Relaxed surfaces of ScTa40Sb8Se8 (C2)

Miller indices refer to the conventional cell with roughly a = 13.6 Å, b = 13.6 Å, c = 12.7 Å, beta = 94.8°. A slab's termination, or an adsorbate's site, needn't be the most stable one. Unless it was free, the lattice is the bulk crystal's, which may come from another functional.

A (120) slab (32 Sb, 4 Sc, 32 Se and 160 Ta atoms), relaxed in r2SCAN with the first 81 atoms held:
228
Lattice="12.8141 0 0 2.0395 30.3358 0 0 0 27.0723" pbc="T T F"
Ta 6.917 4.748 11.41
Ta 7.427 12.331 11.408
Ta 7.937 19.912 11.402
Ta 8.447 27.498 11.406
Ta 10.096 4.532 11.507
Ta 10.572 12.121 11.509
Ta 11.122 19.694 11.514
Ta 11.633 27.284 11.511
Sb 2.303 7.341 11.997
Se 3.241 14.885 12.018
Sb 3.281 22.525 12.011
Se 4.239 30.058 12.018
Ta 5.435 7.133 12.116
Ta 6.008 14.72 12.117
Ta 6.443 22.299 12.101
Ta 7.007 29.881 12.115
Ta 8.607 6.92 12.217
Ta 9.179 14.512 12.221
Ta 9.618 22.089 12.211
Ta 10.182 29.661 12.221
Se 11.367 6.731 12.323
Sb 12.323 14.282 12.34
Se 12.374 21.915 12.277
Sb 13.318 29.46 12.325
Ta 3.447 1.925 12.818
Ta 3.987 9.512 12.825
Ta 4.508 17.077 12.811
Ta 5.01 24.675 12.821
Ta 6.655 1.716 12.926
Ta 7.17 9.295 12.926
Ta 7.689 16.884 12.926
Ta 8.194 24.471 12.922
Ta 9.836 1.509 13.011
Ta 10.353 9.092 13.029
Ta 10.897 16.673 13.028
Ta 11.377 24.261 13.035
Se 2.467 4.294 13.545
Sb 2.531 11.912 13.529
Se 3.5 19.416 13.53
Sb 3.575 27.061 13.528
Ta 5.227 4.096 13.633
Ta 5.674 11.678 13.642
Ta 6.255 19.258 13.631
Ta 6.711 26.857 13.626
Ta 8.399 3.887 13.743
Ta 8.845 11.47 13.746
Ta 9.431 19.044 13.733
Ta 9.886 26.641 13.74
Sb 11.531 3.667 13.839
Se 11.613 11.292 13.819
Se 12.654 26.457 13.824
Sb 12.592 18.837 13.86
Sc 1.53 21.228 14.027
Ta 3.731 6.482 14.336
Ta 4.248 14.063 14.333
Ta 4.791 21.645 14.339
Ta 5.261 29.24 14.333
Ta 6.917 6.27 14.445
Ta 7.427 13.856 14.449
Ta 7.937 21.439 14.447
Ta 8.447 29.02 14.441
Ta 10.606 13.639 14.546
Ta 11.082 21.229 14.547
Ta 10.103 6.056 14.55
Ta 11.632 28.802 14.553
Sb 1.752 1.297 15.049
Sb 2.813 16.449 15.035
Ta 4.913 1.071 15.14
Se 2.709 8.83 15.057
Se 3.751 23.993 15.056
Ta 5.478 8.653 15.154
Ta 5.945 16.241 15.155
Ta 6.518 23.828 15.155
Se 10.844 0.686 15.316
Ta 8.088 0.861 15.25
Ta 8.652 8.432 15.26
Ta 9.117 16.028 15.256
Ta 9.689 23.619 15.26
Sb 11.789 8.232 15.363
Se 11.877 15.838 15.362
Sb 12.833 23.39 15.379
Sb 3.421 9.005 6.754
Sb 11.735 15.985 7.002
Sb 10.906 0.756 7.144
Se 2.484 1.576 7.25
Se 12.119 23.733 7.222
Se 11.195 8.524 7.311
Ta 5.852 8.51 7.839
Ta 8.216 0.721 7.935
Ta 5.106 1.178 7.88
Ta 8.77 8.232 7.929
Ta 9.199 15.898 7.916
Ta 6.311 16.225 7.882
Ta 9.72 23.434 7.902
Ta 6.86 23.78 7.893
Ta 4.421 10.97 8.397
Ta 4.988 18.58 8.403
Ta 5.514 26.063 8.386
Sb 4.218 28.545 8.418
Sc 12.921 2.35 8.47
Ta 6.84 3.158 8.527
Ta 3.768 3.486 8.475
Ta 7.44 10.745 8.512
Ta 7.933 18.369 8.51
Ta 8.464 25.923 8.522
Ta 9.769 2.928 8.564
Ta 10.432 10.565 8.605
Sb 3.113 13.484 8.598
Ta 10.929 18.11 8.581
Se 4.002 21.044 8.582
Ta 11.445 25.761 8.584
Se 2.894 5.851 8.739
Sb 11.478 5.138 8.769
Sb 12.465 20.401 8.768
Se 11.736 12.801 8.998
Se 12.694 27.945 9.022
Ta 5.545 5.691 9.131
Ta 6.018 13.18 9.138
Ta 6.571 20.767 9.147
Ta 9.064 13.014 9.23
Ta 10.049 28.211 9.233
Ta 6.97 28.301 9.193
Ta 8.587 5.449 9.256
Ta 9.631 20.568 9.254
Ta 3.336 0.425 9.707
Ta 3.968 7.986 9.694
Ta 4.562 15.623 9.782
Ta 5.027 23.153 9.765
Ta 10.454 7.528 9.916
Ta 10.888 15.124 9.897
Ta 11.4 22.73 9.878
Ta 11.907 30.266 9.905
Ta 6.567 0.2 9.997
Ta 7.177 7.773 10.084
Ta 7.652 15.381 10.061
Ta 8.162 22.951 10.053
Sb 3.09 17.976 10.399
Se 3.967 25.496 10.427
Se 2.947 10.346 10.472
Sb 1.959 2.836 10.598
Ta 5.735 10.149 10.644
Se 11.122 2.17 10.721
Ta 5.113 2.591 10.661
Ta 8.94 9.921 10.735
Sc 1.04 12.334 10.683
Se 12.174 17.337 10.747
Ta 6.201 17.78 10.653
Ta 9.951 25.101 10.736
Ta 6.752 25.335 10.661
Ta 8.31 2.334 10.751
Sb 12.09 9.764 10.804
Ta 9.391 17.522 10.752
Sb 13.052 24.898 10.767
Ta 5.211 27.733 11.241
Ta 3.684 5.002 11.281
Ta 4.252 12.573 11.267
Ta 4.717 20.164 11.255
Ta 6.676 3.24 15.865
Ta 3.438 3.449 15.889
Ta 7.169 10.809 15.863
Ta 3.947 10.999 15.897
Ta 7.684 18.397 15.867
Ta 4.437 18.597 15.92
Ta 8.164 26.021 15.854
Ta 4.943 26.171 15.891
Ta 9.901 3.007 16.118
Ta 10.391 10.566 16.101
Ta 10.908 18.176 16.125
Ta 11.436 25.765 16.115
Ta 5.232 5.612 16.527
Ta 5.762 13.16 16.536
Se 3.931 28.538 16.513
Ta 8.352 5.409 16.64
Ta 8.889 12.952 16.641
Se 2.991 13.382 16.636
Ta 6.194 20.761 16.586
Ta 9.873 28.145 16.639
Ta 6.72 28.396 16.562
Sb 2.13 5.866 16.691
Ta 9.34 20.549 16.686
Sb 3.039 21.099 16.674
Se 11.121 5.261 16.902
Se 12.107 20.434 16.925
Sb 11.987 12.782 16.974
Sb 12.993 27.977 17.067
Sc 12.701 0.073 17.318
Ta 4.409 15.518 17.327
Ta 4.87 23.213 17.307
Ta 6.393 0.234 17.428
Ta 3.325 0.463 17.449
Ta 3.92 7.966 17.374
Ta 7.416 15.334 17.441
Ta 7.991 22.99 17.447
Ta 6.927 7.786 17.463
Ta 10.95 22.77 17.515
Ta 9.933 7.57 17.558
Ta 10.428 15.095 17.558
Ta 11.362 30.304 17.559
Ta 5.128 2.721 18.098
Ta 5.56 10.252 18.095
Ta 6.092 17.719 18.096
Ta 6.538 25.512 18.098
Ta 8.072 2.509 18.192
Ta 8.496 10.036 18.2
Ta 9.066 17.544 18.186
Ta 9.464 25.236 18.17
Se 2.538 2.804 18.434
Se 3.494 17.604 18.563
Ta 4.649 19.915 18.59
Ta 6.735 4.963 18.736
Ta 3.925 5.102 18.703
Ta 4.344 12.52 18.679
Ta 7.21 12.496 18.714
Ta 7.707 19.884 18.742
Sb 3.702 25.332 18.677
Ta 5.053 27.723 18.697
Ta 8.112 27.711 18.713
Se 10.985 9.594 18.839
Sb 2.819 10.139 18.794
Ta 10.047 12.107 18.849
Se 11.947 24.821 18.826
Sb 10.853 2.008 18.866
Ta 9.561 4.599 18.865
Ta 10.546 19.595 18.852
Ta 10.921 27.342 18.889
Sb 11.718 17.061 19.089
Se 6.179 21.973 19.225
Sb 3.788 29.948 19.687

A (210) slab (32 Sb, 4 Sc, 32 Se and 160 Ta atoms), relaxed in r2SCAN with the first 86 atoms held:
228
Lattice="12.8141 0 0 1.0198 30.3877 0 0 0 27.0618" pbc="T T F"
Ta 4.24 12.658 11.344
Ta 4.501 20.253 11.35
Sc 1.53 27.328 11.349
Ta 4.791 27.849 11.348
Ta 3.987 5.066 11.351
Ta 7.17 4.952 11.561
Ta 7.427 12.553 11.558
Ta 7.684 20.15 11.553
Ta 7.937 27.749 11.559
Ta 10.353 4.852 11.765
Ta 10.613 12.445 11.77
Ta 10.867 20.05 11.77
Ta 11.082 27.641 11.765
Sb 2.303 2.832 11.99
Se 2.977 10.432 12.023
Sb 2.771 18.047 11.991
Se 3.5 25.581 12.039
Ta 5.435 2.737 12.21
Ta 5.737 10.327 12.213
Ta 5.933 17.92 12.199
Ta 6.255 25.515 12.214
Ta 8.607 2.627 12.419
Ta 8.909 10.226 12.426
Ta 9.108 17.818 12.414
Ta 9.431 25.405 12.425
Se 11.367 2.539 12.617
Sb 12.041 10.107 12.635
Se 11.864 17.718 12.571
Sb 12.592 25.315 12.651
Ta 3.738 0.502 12.86
Ta 3.957 8.1 12.863
Ta 4.241 15.703 12.854
Ta 4.508 23.277 12.867
Ta 6.917 0.405 13.076
Ta 7.165 7.999 13.075
Ta 7.427 15.591 13.072
Ta 7.689 23.193 13.074
Ta 10.096 0.29 13.284
Ta 10.346 7.884 13.267
Ta 10.612 15.484 13.293
Ta 10.897 23.085 13.283
Se 2.709 5.859 13.545
Sb 2.555 13.476 13.517
Se 3.241 21.048 13.547
Sb 3.041 28.686 13.507
Ta 5.478 5.775 13.729
Ta 5.691 13.373 13.718
Ta 6.008 20.976 13.726
Ta 6.184 28.567 13.737
Ta 8.652 5.663 13.946
Ta 8.866 13.267 13.939
Ta 9.179 20.872 13.934
Ta 9.355 28.463 13.946
Sb 11.789 5.564 14.149
Se 11.635 13.171 14.117
Se 12.123 28.364 14.111
Sb 12.323 20.759 14.168
Ta 3.731 3.548 14.377
Ta 3.991 11.143 14.383
Sc 1.02 18.219 14.383
Ta 4.281 18.74 14.382
Ta 4.496 26.344 14.384
Ta 6.917 3.443 14.591
Ta 7.174 11.041 14.586
Ta 7.427 18.639 14.592
Ta 7.679 26.231 14.594
Ta 10.103 3.336 14.804
Ta 10.357 10.941 14.803
Ta 10.572 18.532 14.799
Ta 10.863 26.13 14.799
Sb 2.261 8.937 15.025
Sb 2.813 24.11 15.024
Se 2.467 1.323 15.057
Se 2.99 16.471 15.073
Ta 5.227 1.218 15.247
Ta 5.423 8.811 15.233
Ta 5.746 16.406 15.248
Ta 5.945 24.015 15.244
Ta 8.598 8.709 15.447
Ta 8.399 1.117 15.46
Ta 8.921 16.295 15.458
Ta 9.117 23.906 15.453
Se 11.354 8.609 15.605
Sb 11.531 0.998 15.668
Sb 12.082 16.206 15.684
Se 11.877 23.817 15.651
Sb 3.376 1.105 6.815
Se 3.785 8.616 7.054
Sb 12.018 23.685 7.314
Sb 11.799 8.382 7.508
Se 11.598 15.922 7.537
Se 11.144 0.731 7.582
Ta 5.819 1.347 7.948
Ta 6.126 9.08 7.93
Ta 6.35 16.449 7.986
Ta 6.55 23.994 7.983
Ta 8.741 1.274 8.125
Ta 9.093 8.85 8.112
Ta 9.214 16.493 8.098
Ta 9.467 24.025 8.129
Ta 4.433 6.617 8.448
Sb 3.282 11.946 8.386
Ta 4.78 14.302 8.455
Ta 4.995 21.781 8.46
Ta 5.172 29.41 8.456
Se 3.783 19.419 8.589
Ta 7.373 6.574 8.691
Ta 7.707 14.136 8.681
Ta 7.943 21.694 8.661
Sb 3.62 27.037 8.657
Ta 8.194 29.318 8.663
Se 3.092 4.406 8.768
Ta 10.249 6.42 8.847
Ta 10.673 13.956 8.85
Ta 10.945 21.638 8.842
Ta 11.18 29.175 8.865
Sc 0.49 6.339 8.955
Sb 11.671 3.994 9.06
Sb 12.228 19.204 9.064
Ta 5.768 4.192 9.224
Ta 6.526 27.043 9.246
Se 11.686 11.657 9.306
Ta 6.003 11.874 9.262
Ta 6.332 19.435 9.251
Ta 8.77 4.039 9.446
Ta 9.025 11.638 9.378
Ta 9.573 26.889 9.425
Se 12.291 26.857 9.359
Ta 9.38 19.326 9.454
Ta 3.935 2.073 9.725
Ta 4.205 9.671 9.722
Ta 4.518 17.215 9.817
Ta 4.802 24.759 9.828
Ta 10.902 16.991 10.135
Ta 10.407 1.797 10.194
Ta 7.145 1.919 10.239
Ta 10.682 9.421 10.188
Ta 7.418 9.53 10.218
Ta 7.653 17.109 10.208
Ta 11.163 24.622 10.162
Ta 7.899 24.693 10.21
Se 3.209 14.984 10.439
Sb 3.101 22.56 10.391
Sb 2.591 7.459 10.492
Se 3.728 30.163 10.483
Ta 5.657 7.323 10.725
Ta 6.203 22.455 10.745
Ta 6.499 30.102 10.736
Ta 5.989 14.879 10.759
Ta 9.19 14.783 10.937
Ta 9.693 29.983 10.944
Se 11.652 7.06 11.039
Ta 8.838 7.202 10.972
Ta 9.395 22.387 10.956
Sb 12.288 14.668 11.083
Se 12.179 22.285 11.051
Sb 12.822 29.869 11.12
Ta 3.661 6.598 15.914
Ta 3.943 14.208 15.935
Ta 4.188 21.804 15.946
Ta 4.45 29.42 15.93
Ta 6.915 6.49 16.015
Ta 7.156 14.061 15.997
Ta 7.433 21.687 16.01
Ta 7.68 29.29 16.007
Ta 10.148 6.397 16.364
Ta 10.433 13.976 16.368
Ta 10.647 21.594 16.378
Ta 10.901 29.204 16.355
Se 2.694 11.997 16.51
Ta 5.221 4.269 16.61
Ta 6.02 27.093 16.628
Se 3.236 27.156 16.63
Sb 2.096 4.323 16.657
Ta 5.473 11.846 16.652
Sb 2.528 19.474 16.664
Ta 5.687 19.477 16.678
Ta 8.34 4.162 16.838
Ta 8.619 11.773 16.829
Ta 9.146 26.983 16.838
Ta 8.833 19.383 16.88
Se 11.096 4.034 17.192
Se 11.587 19.226 17.211
Sb 12.228 26.835 17.278
Ta 3.656 2.06 17.419
Sb 11.747 11.59 17.361
Ta 4.093 17.162 17.37
Ta 4.416 24.884 17.37
Ta 3.84 9.59 17.467
Ta 6.663 1.942 17.611
Sc 0.439 8.958 17.633
Ta 6.885 9.505 17.573
Ta 7.226 17.084 17.588
Ta 7.419 24.767 17.581
Ta 9.677 1.847 17.796
Ta 9.83 9.482 17.801
Ta 10.194 17.018 17.756
Ta 10.436 24.686 17.8
Ta 5.309 7.162 18.185
Ta 5.518 14.737 18.2
Ta 5.846 22.521 18.183
Ta 6.056 30.013 18.185
Ta 8.303 7.082 18.382
Se 2.664 7.319 18.386
Ta 8.465 14.708 18.359
Ta 8.817 22.392 18.377
Ta 8.996 29.93 18.388
Ta 4.169 20.482 18.629
Se 3.262 22.905 18.572
Ta 3.878 4.875 18.739
Ta 3.823 12.651 18.734
Sb 2.699 15.161 18.691
Ta 4.597 27.881 18.721
Sb 2.298 0.014 18.793
Ta 6.866 12.393 18.847
Ta 6.692 4.813 18.862
Ta 7.206 20.206 18.884
Ta 7.449 27.616 18.852
Ta 9.537 4.849 19.102
Sb 11.116 7.286 19.128
Ta 9.71 12.483 19.103
Se 10.956 14.89 19.093
Ta 10.047 20.192 19.095
Ta 10.303 27.714 19.086
Se 11.496 30.115 19.105
Se 5.465 18.279 19.316
Sb 11.471 22.596 19.366
Sb 2.185 10.59 19.565

A (210) slab (32 Sb, 4 Sc, 32 Se and 160 Ta atoms), relaxed in r2SCAN with the first 86 atoms held:
228
Lattice="12.8141 0 0 1.0198 30.3877 0 0 0 27.0243" pbc="T T F"
Ta 4.24 12.658 11.344
Ta 4.501 20.253 11.35
Sc 1.53 27.328 11.349
Ta 4.791 27.849 11.348
Ta 3.987 5.066 11.351
Ta 7.17 4.952 11.561
Ta 7.427 12.553 11.558
Ta 7.684 20.15 11.553
Ta 7.937 27.749 11.559
Ta 10.353 4.852 11.765
Ta 10.613 12.445 11.77
Ta 10.867 20.05 11.77
Ta 11.082 27.641 11.765
Sb 2.303 2.832 11.99
Se 2.977 10.432 12.023
Sb 2.771 18.047 11.991
Se 3.5 25.581 12.039
Ta 5.435 2.737 12.21
Ta 5.737 10.327 12.213
Ta 5.933 17.92 12.199
Ta 6.255 25.515 12.214
Ta 8.607 2.627 12.419
Ta 8.909 10.226 12.426
Ta 9.108 17.818 12.414
Ta 9.431 25.405 12.425
Se 11.367 2.539 12.617
Sb 12.041 10.107 12.635
Se 11.864 17.718 12.571
Sb 12.592 25.315 12.651
Ta 3.738 0.502 12.86
Ta 3.957 8.1 12.863
Ta 4.241 15.703 12.854
Ta 4.508 23.277 12.867
Ta 6.917 0.405 13.076
Ta 7.165 7.999 13.075
Ta 7.427 15.591 13.072
Ta 7.689 23.193 13.074
Ta 10.096 0.29 13.284
Ta 10.346 7.884 13.267
Ta 10.612 15.484 13.293
Ta 10.897 23.085 13.283
Se 2.709 5.859 13.545
Sb 2.555 13.476 13.517
Se 3.241 21.048 13.547
Sb 3.041 28.686 13.507
Ta 5.478 5.775 13.729
Ta 5.691 13.373 13.718
Ta 6.008 20.976 13.726
Ta 6.184 28.567 13.737
Ta 8.652 5.663 13.946
Ta 8.866 13.267 13.939
Ta 9.179 20.872 13.934
Ta 9.355 28.463 13.946
Sb 11.789 5.564 14.149
Se 11.635 13.171 14.117
Se 12.123 28.364 14.111
Sb 12.323 20.759 14.168
Ta 3.731 3.548 14.377
Ta 3.991 11.143 14.383
Sc 1.02 18.219 14.383
Ta 4.281 18.74 14.382
Ta 4.496 26.344 14.384
Ta 6.917 3.443 14.591
Ta 7.174 11.041 14.586
Ta 7.427 18.639 14.592
Ta 7.679 26.231 14.594
Ta 10.103 3.336 14.804
Ta 10.357 10.941 14.803
Ta 10.572 18.532 14.799
Ta 10.863 26.13 14.799
Sb 2.261 8.937 15.025
Sb 2.813 24.11 15.024
Se 2.467 1.323 15.057
Se 2.99 16.471 15.073
Ta 5.227 1.218 15.247
Ta 5.423 8.811 15.233
Ta 5.746 16.406 15.248
Ta 5.945 24.015 15.244
Ta 8.598 8.709 15.447
Ta 8.399 1.117 15.46
Ta 8.921 16.295 15.458
Ta 9.117 23.906 15.453
Se 11.354 8.609 15.605
Sb 11.531 0.998 15.668
Sb 12.082 16.206 15.684
Se 11.877 23.817 15.651
Sb 3.378 1.117 6.8
Se 3.787 8.623 7.056
Se 4.26 23.775 7.104
Sb 12.081 23.669 7.374
Sb 11.796 8.383 7.503
Se 11.591 15.932 7.544
Se 11.138 0.726 7.585
Ta 5.82 1.361 7.937
Ta 6.13 9.088 7.926
Ta 6.595 24.177 7.946
Ta 6.354 16.463 7.979
Ta 8.736 1.282 8.123
Ta 9.093 8.857 8.107
Ta 9.204 16.52 8.094
Ta 9.51 24.07 8.137
Ta 4.429 6.62 8.448
Sb 3.283 11.952 8.393
Ta 4.791 14.302 8.458
Ta 4.895 21.718 8.454
Ta 5.194 29.444 8.46
Se 3.777 19.405 8.624
Ta 7.37 6.578 8.691
Ta 7.709 14.144 8.68
Ta 7.923 21.741 8.674
Sb 3.537 27.152 8.738
Ta 8.188 29.322 8.663
Se 3.093 4.409 8.764
Ta 10.245 6.422 8.847
Ta 10.667 13.96 8.848
Ta 10.937 21.639 8.854
Ta 11.166 29.168 8.862
Sc 0.485 6.343 8.955
Sb 11.666 3.996 9.055
Sb 12.211 19.199 9.064
Ta 5.766 4.198 9.219
Ta 6.356 19.404 9.222
Ta 6.502 26.98 9.216
Se 11.683 11.66 9.307
Ta 6.01 11.87 9.259
Ta 8.767 4.042 9.442
Ta 9.021 11.637 9.373
Ta 9.359 19.344 9.445
Ta 9.56 26.858 9.408
Se 12.282 26.861 9.364
Ta 3.938 2.081 9.726
Ta 4.205 9.671 9.721
Ta 4.699 24.797 9.748
Ta 4.527 17.204 9.837
Ta 10.898 16.986 10.137
Ta 10.405 1.798 10.194
Ta 7.144 1.918 10.238
Ta 10.682 9.423 10.188
Ta 7.418 9.529 10.22
Ta 7.655 17.109 10.218
Ta 11.184 24.623 10.187
Ta 7.925 24.713 10.241
Se 3.208 14.978 10.439
Sb 3.072 22.542 10.444
Sb 2.59 7.459 10.492
Se 3.74 30.184 10.494
Ta 5.656 7.325 10.726
Ta 6.176 22.481 10.709
Ta 6.502 30.101 10.739
Ta 5.992 14.876 10.761
Ta 9.191 14.781 10.937
Ta 9.69 29.98 10.94
Se 11.651 7.061 11.038
Ta 8.837 7.203 10.972
Ta 9.387 22.391 10.954
Sb 12.287 14.665 11.083
Se 12.178 22.275 11.062
Sb 12.815 29.87 11.116
Ta 3.66 6.6 15.915
Ta 3.961 14.217 15.934
Ta 4.192 21.808 15.928
Ta 4.45 29.411 15.934
Ta 6.915 6.489 16.015
Ta 7.162 14.066 15.999
Ta 7.432 21.682 16.002
Ta 7.682 29.285 16.005
Ta 10.151 6.398 16.365
Ta 10.427 13.986 16.371
Ta 10.629 21.596 16.377
Ta 10.902 29.195 16.357
Se 2.7 12.018 16.517
Ta 5.22 4.268 16.612
Sb 2.564 19.523 16.635
Ta 5.712 19.478 16.63
Se 3.247 27.13 16.643
Ta 6.028 27.077 16.634
Sb 2.097 4.321 16.657
Ta 5.474 11.853 16.654
Ta 8.34 4.164 16.839
Ta 8.617 11.778 16.827
Ta 9.147 26.972 16.846
Ta 8.823 19.371 16.851
Se 11.097 4.035 17.192
Se 11.577 19.243 17.219
Sb 12.211 26.808 17.289
Ta 3.653 2.054 17.418
Sb 11.748 11.599 17.354
Ta 4.221 17.267 17.41
Ta 4.426 24.837 17.375
Ta 3.843 9.6 17.467
Ta 6.663 1.941 17.609
Sc 0.438 8.975 17.627
Ta 6.885 9.506 17.569
Ta 7.175 17.12 17.591
Ta 7.422 24.729 17.593
Ta 9.677 1.85 17.796
Ta 9.828 9.492 17.801
Ta 10.177 17.049 17.78
Ta 10.408 24.636 17.797
Ta 5.309 7.167 18.181
Ta 5.546 14.769 18.184
Ta 5.858 22.432 18.206
Ta 6.056 30.006 18.179
Ta 8.305 7.089 18.38
Se 2.663 7.329 18.387
Ta 8.456 14.717 18.385
Ta 8.777 22.309 18.378
Ta 8.998 29.935 18.381
Se 3.291 22.814 18.56
Ta 3.877 4.886 18.739
Ta 3.822 12.712 18.729
Ta 4.289 20.352 18.675
Ta 4.609 27.872 18.729
Sb 2.302 0.002 18.793
Sb 2.789 15.276 18.76
Ta 6.693 4.819 18.858
Ta 6.866 12.392 18.853
Ta 7.136 20.004 18.862
Ta 7.456 27.613 18.857
Ta 9.541 4.861 19.101
Sb 11.119 7.297 19.125
Ta 9.707 12.493 19.096
Se 10.952 14.91 19.085
Ta 9.99 20.074 19.113
Ta 10.313 27.744 19.092
Se 11.492 30.13 19.122
Sb 11.415 22.511 19.357
Sb 2.208 10.627 19.558
